Relaxed structures: La3Fe2O3P2

Shear strain was applied to La3Fe2O3P2 between [100] and [001]. The strain is the decrease of the right angle between them, in hundredths of a radian. Indices refer to the conventional cell of the ordered crystal (I4/mmm). Only the atoms relaxed in the strained cells.

La3Fe2O3P2 (I4/mmm), relaxed in r2SCAN (VASP) (doubtful: the differences between the cells may be largely numerical noise or rounding):
{"group": "I4/mmm", "cell": {"a": 3.773, "c": 21.153}, "sites": [["Fe", "4d", 0, 0.5, 0.25], ["La", "2a", 0, 0, 0], ["La", "4e", 0, 0, 0.3708], ["O", "2b", 0, 0, 0.5], ["O", "4e", 0, 0, 0.1131], ["P", "4e", 0, 0, 0.2009]]}

La3Fe2O3P2 (I4/mmm), relaxed in PBEsol (VASP) (doubtful: the differences between the cells may be largely numerical noise or rounding):
{"group": "I4/mmm", "cell": {"a": 3.747, "c": 20.941}, "sites": [["Fe", "4d", 0, 0.5, 0.25], ["La", "2a", 0, 0, 0], ["La", "4e", 0, 0, 0.3724], ["O", "2b", 0, 0, 0.5], ["O", "4e", 0, 0, 0.1134], ["P", "4e", 0, 0, 0.2]]}

La3Fe2O3P2 (I4/mmm), +1.5% shear strain between [100] and [001], relaxed in r2SCAN (VASP):
{"group": "C2/m", "cell": {"a": 21.422, "b": 3.773, "c": 3.773, "beta": 99.28}, "sites": [["Fe", "4i", 0.25, 0.5, 0.2505], ["La", "2a", 0, 0, 0], ["La", "4i", 0.1291, 0.5, 0.6343], ["O", "2d", 0, 0.5, 0.5], ["O", "4i", 0.1131, 0, 0.1207], ["P", "4i", 0.2009, 0, 0.2037]]}

La3Fe2O3P2 (I4/mmm), +1.5% shear strain between [100] and [001], relaxed in PBEsol (VASP):
{"group": "C2/m", "cell": {"a": 21.223, "b": 3.747, "c": 3.747, "beta": 99.31}, "sites": [["Fe", "4i", 0.25, 0, 0.7495], ["La", "2a", 0, 0, 0], ["La", "4i", 0.1276, 0.5, 0.6328], ["O", "2d", 0, 0.5, 0.5], ["O", "4i", 0.1134, 0, 0.1211], ["P", "4i", 0.2, 0, 0.2028]]}

La3Fe2O3P2 (I4/mmm), +3% shear strain between [100] and [001], relaxed in r2SCAN (VASP):
{"group": "C2/m", "cell": {"a": 21.368, "b": 3.773, "c": 3.774, "beta": 98.45}, "sites": [["Fe", "4i", 0.25, 0.5, 0.2509], ["La", "2a", 0, 0, 0], ["La", "4i", 0.1291, 0.5, 0.6397], ["O", "2d", 0, 0.5, 0.5], ["O", "4i", 0.1131, 0, 0.1285], ["P", "4i", 0.2008, 0, 0.2064]]}

La3Fe2O3P2 (I4/mmm), +3% shear strain between [100] and [001], relaxed in PBEsol (VASP):
{"group": "C2/m", "cell": {"a": 21.169, "b": 3.747, "c": 3.748, "beta": 98.47}, "sites": [["Fe", "4i", 0.25, 0, 0.7489], ["La", "2a", 0, 0, 0], ["La", "4i", 0.1276, 0.5, 0.638], ["O", "2d", 0, 0.5, 0.5], ["O", "4i", 0.1134, 0, 0.1286], ["P", "4i", 0.1999, 0, 0.2056]]}

La3Fe2O3P2 (I4/mmm), +4.5% shear strain between [100] and [001], relaxed in r2SCAN (VASP):
{"group": "C2/m", "cell": {"a": 21.315, "b": 3.773, "c": 3.774, "beta": 97.61}, "sites": [["Fe", "4i", 0.25, 0, 0.7486], ["La", "2a", 0, 0, 0], ["La", "4i", 0.1291, 0.5, 0.6448], ["O", "2d", 0, 0.5, 0.5], ["O", "4i", 0.1131, 0, 0.136], ["P", "4i", 0.2008, 0, 0.2093]]}

La3Fe2O3P2 (I4/mmm), +4.5% shear strain between [100] and [001], relaxed in PBEsol (VASP):
{"group": "C2/m", "cell": {"a": 21.117, "b": 3.747, "c": 3.748, "beta": 97.64}, "sites": [["Fe", "4i", 0.25, 0, 0.7484], ["La", "2a", 0, 0, 0], ["La", "4i", 0.1275, 0.5, 0.6433], ["O", "2d", 0, 0.5, 0.5], ["O", "4i", 0.1134, 0, 0.1363], ["P", "4i", 0.1999, 0, 0.2084]]}
